Relaxed surfaces of InGeO3 (P-31m)

Miller indices refer to the conventional cell with roughly a = 5.4 Å, c = 6.0 Å. A slab's termination, or an adsorbate's site, needn't be the most stable one. Unless it was free, the lattice is the bulk crystal's, which may come from another functional.

A (21-30) slab (12 Ge, 12 In and 36 O atoms), relaxed in r2SCAN+rVV10:
60
Lattice="5.9349 0 0 0 14.049 0 0 0 24.7687" pbc="T T F"
In 3.11 11.111 7.728
O 1.43 6.804 7.819
O 4.526 1.607 8.194
O 0.252 4.164 8.23
In 5.885 8.274 8.167
O 3.057 4.482 8.302
Ge 1.576 5.363 8.717
O 4.282 12.926 8.689
Ge 4.614 4.772 9.039
O 4.457 9.722 9.023
O 1.785 0.52 9.053
Ge 3.566 0.455 9.063
In 0.266 2.131 9.275
O 4.851 6.482 9.357
O 1.502 11.364 9.602
In 0.116 12.856 9.872
O 1.012 8.613 10.072
O 4.782 3.557 10.298
O 1.307 5.398 10.491
O 4.566 0.605 10.692
Ge 4.125 9.945 10.75
Ge 1.747 10.055 10.797
In 0.043 7.057 11.139
O 4.815 11.558 11.145
O 1.253 2.287 11.207
In 0.17 4.01 11.843
O 4.729 8.677 11.828
O 0.97 13.568 11.77
Ge 1.764 0.993 12.332
Ge 4.171 1.014 12.437
O 4.849 5.678 12.358
O 1.086 10.378 12.41
O 1.205 7.379 12.941
In 5.765 12.046 12.926
O 4.965 2.488 12.999
O 1.12 4.498 13.624
In 5.892 8.999 13.629
O 4.681 13.769 13.562
Ge 4.187 6.001 13.972
Ge 1.81 6.111 14.019
O 1.369 1.402 14.077
O 4.628 10.658 14.278
O 1.153 12.499 14.471
O 4.923 7.443 14.697
In 5.819 3.2 14.897
O 4.433 4.692 15.167
O 1.083 9.574 15.412
In 5.668 13.925 15.493
O 4.15 1.487 15.715
Ge 2.369 1.552 15.706
O 1.478 6.334 15.745
Ge 1.32 11.284 15.729
O 1.653 3.13 16.08
Ge 4.359 10.693 16.052
O 2.878 11.574 16.466
O 5.683 11.892 16.539
O 1.409 0.4 16.575
In 0.049 7.782 16.602
O 4.505 9.252 16.95
In 2.825 4.945 17.041

A (0001) slab (6 Ge, 6 In and 18 O atoms), relaxed in r2SCAN+rVV10:
30
Lattice="5.31 0 0 -2.655 4.5986 0 0 0 29.7345" pbc="T T F"
Ge 0 0 7.139
O 3.62 0 7.746
O 0.845 1.463 7.746
O -1.81 3.135 7.746
In 2.655 1.533 8.932
In 0 3.066 8.932
O 1.684 0 10.106
O -0.842 1.458 10.106
O 1.813 3.141 10.106
Ge 0 0 10.696
Ge 0 0 13.107
O 3.624 0 13.693
O 0.843 1.46 13.693
O -1.812 3.139 13.693
In 2.655 1.533 14.867
In 0 3.066 14.867
O 1.686 0 16.042
O -0.843 1.46 16.042
O 1.812 3.139 16.042
Ge 0 0 16.627
Ge 0 0 19.039
O 3.626 0 19.628
O 0.842 1.458 19.628
O -1.813 3.141 19.628
In 2.655 1.533 20.802
In 0 3.066 20.802
O 1.69 0 21.989
O -0.845 1.463 21.989
O 1.81 3.135 21.989
Ge 0 0 22.595

A (10-12) slab (10 Ge, 10 In and 30 O atoms), relaxed in r2SCAN+rVV10:
50
Lattice="5.31 0 0 0 10.9459 0 0 0 26.4177" pbc="T T F"
O 0.845 7.897 7.57
O 3.274 6.465 7.792
O 0.747 4.223 7.859
Ge 5.245 2.607 7.961
In 5.217 6.193 8.33
O 3.527 2.861 8.467
Ge 2.232 7.717 8.602
In 2.536 4.734 9.038
O 0.753 1.498 9.132
O 1.515 6.475 9.714
O 4.367 5.098 10.022
O 3.466 10.835 10.019
In 2.618 1.899 10.181
Ge 2.664 9.291 10.415
O 1.595 3.733 10.662
O 0.96 9.592 10.87
In 5.284 0.574 10.967
Ge 5.242 4.071 11.173
O 4.383 2.517 11.271
O 3.498 8.399 11.716
O 1.774 1.128 11.991
O 0.831 7.021 12.776
In 0 8.993 12.757
O 4.332 10.891 12.805
Ge 0 5.48 13.119
Ge 2.655 0.309 13.298
O 3.633 5.844 13.612
O 1.824 9.714 13.641
In 2.655 7.743 13.661
O 0.881 4.662 14.426
O 4.467 8.336 14.702
O 3.582 3.273 15.146
Ge 2.723 1.718 15.244
In 2.681 5.216 15.451
O 1.695 7.143 15.547
O 1.06 2.057 15.756
Ge 5.301 7.445 16.003
In 0.037 3.891 16.237
O 3.598 0.691 16.396
O 4.499 5.901 16.398
O 1.14 10.26 16.704
O 1.902 4.292 17.286
In 0.119 1.055 17.38
Ge 0.423 9.018 17.816
O 4.438 2.929 17.951
In 2.748 10.543 18.088
Ge 2.72 3.182 18.457
O 1.908 1.567 18.559
O 4.691 10.27 18.626
O 1.81 8.839 18.848

A (0001) slab (8 Ge, 8 In and 24 O atoms), relaxed in r2SCAN+rVV10 with the first 12 atoms held:
40
Lattice="5.31 0 0 -2.655 4.5986 0 0 0 35.6693" pbc="T T F"
In 2.655 1.533 14.867
In 0 3.066 14.867
O 1.69 0 16.043
O -0.845 1.464 16.043
O 1.81 3.135 16.043
Ge 0 0 16.63
Ge 0 0 19.04
O 3.62 0 19.626
O 0.845 1.464 19.626
O -1.81 3.135 19.626
In 2.655 1.533 20.802
In 0 3.066 20.802
Ge 0 0 7.139
O 3.62 0 7.746
O 0.845 1.463 7.746
O -1.81 3.135 7.746
In 2.655 1.533 8.932
In 0 3.066 8.932
O 1.684 0 10.106
O -0.842 1.458 10.106
O 1.813 3.141 10.106
Ge 0 0 10.696
Ge 0 0 13.107
O 3.624 0 13.693
O 0.843 1.46 13.693
O -1.812 3.139 13.693
O 1.686 0 21.976
O -0.843 1.46 21.976
O 1.812 3.139 21.976
Ge 0 0 22.562
Ge 0 0 24.974
O 3.626 0 25.563
O 0.842 1.458 25.563
O -1.813 3.141 25.563
In 2.655 1.533 26.737
In 0 3.066 26.737
O 1.69 0 27.924
O -0.845 1.463 27.924
O 1.81 3.135 27.924
Ge 0 0 28.53

A (21-30) slab (18 Ge, 18 In and 54 O atoms), relaxed in r2SCAN+rVV10 with the first 34 atoms held:
90
Lattice="5.9349 0 0 0 14.049 0 0 0 29.983" pbc="T T F"
O 1.176 10.354 12.306
Ge 1.762 1.004 12.384
Ge 4.173 1.004 12.384
O 4.759 5.702 12.463
O 4.759 2.6 12.938
O 1.176 7.299 13.016
In 0 12.042 12.964
In 0 9.032 13.543
O 4.759 13.775 13.491
O 1.176 4.424 13.569
O 1.176 1.323 14.044
Ge 1.762 6.021 14.122
Ge 4.173 6.021 14.122
O 4.759 10.719 14.201
In 0 3.011 14.702
O 4.759 7.618 14.676
O 1.176 12.316 14.754
O 4.759 4.744 15.229
In 0 0 15.281
O 1.176 9.442 15.307
O 1.176 6.34 15.782
O 4.759 1.688 15.939
Ge 1.762 11.039 15.861
Ge 4.173 11.039 15.861
In 0 8.028 16.44
O 4.759 12.635 16.414
O 1.176 3.285 16.492
O 1.176 0.41 17.046
In 0 5.018 17.019
O 4.759 9.761 16.967
O 1.176 11.358 17.52
Ge 1.762 2.007 17.599
Ge 4.173 2.007 17.599
O 4.759 6.705 17.677
In 3.192 11.137 7.657
O 1.401 6.779 7.791
O 4.515 1.597 8.175
O 0.22 4.157 8.22
In 5.878 8.239 8.184
O 3.024 4.487 8.279
Ge 1.539 5.35 8.711
O 4.319 12.91 8.694
Ge 3.576 0.429 9.046
Ge 4.581 4.773 9.013
O 4.544 9.763 8.988
O 1.792 0.495 9.072
In 0.239 2.114 9.295
O 4.828 6.478 9.375
O 1.517 11.321 9.498
In 0.178 12.846 9.88
O 1.053 8.548 10.064
O 4.724 3.564 10.273
O 1.261 5.382 10.489
O 4.599 0.609 10.659
Ge 1.808 10.025 10.69
Ge 4.188 9.994 10.713
O 1.167 2.27 11.246
In 0.022 7.031 11.177
O 4.896 11.571 11.173
In 0.07 4.033 11.828
O 4.756 8.697 11.786
O 1.09 13.505 11.78
O 4.845 3.555 18.203
O 1.179 8.363 18.197
In 5.865 13.027 18.155
O 4.768 0.741 18.737
O 1.039 5.489 18.81
In 5.913 10.028 18.806
O 1.336 2.401 19.324
Ge 4.127 7.035 19.294
Ge 1.746 7.065 19.27
O 4.674 11.677 19.494
O 1.211 13.496 19.711
O 4.882 8.512 19.919
In 5.757 4.214 20.103
O 4.418 5.738 20.485
O 1.107 10.581 20.608
In 5.696 0.896 20.688
O 4.143 2.515 20.911
Ge 2.359 2.581 20.937
O 1.39 7.296 20.995
Ge 1.354 12.286 20.97
O 1.616 4.15 21.289
Ge 4.395 11.71 21.272
O 2.911 12.573 21.704
O 1.42 1.414 21.808
In 0.057 8.821 21.799
O 5.715 12.903 21.763
O 4.534 10.28 22.192
In 2.743 5.923 22.327
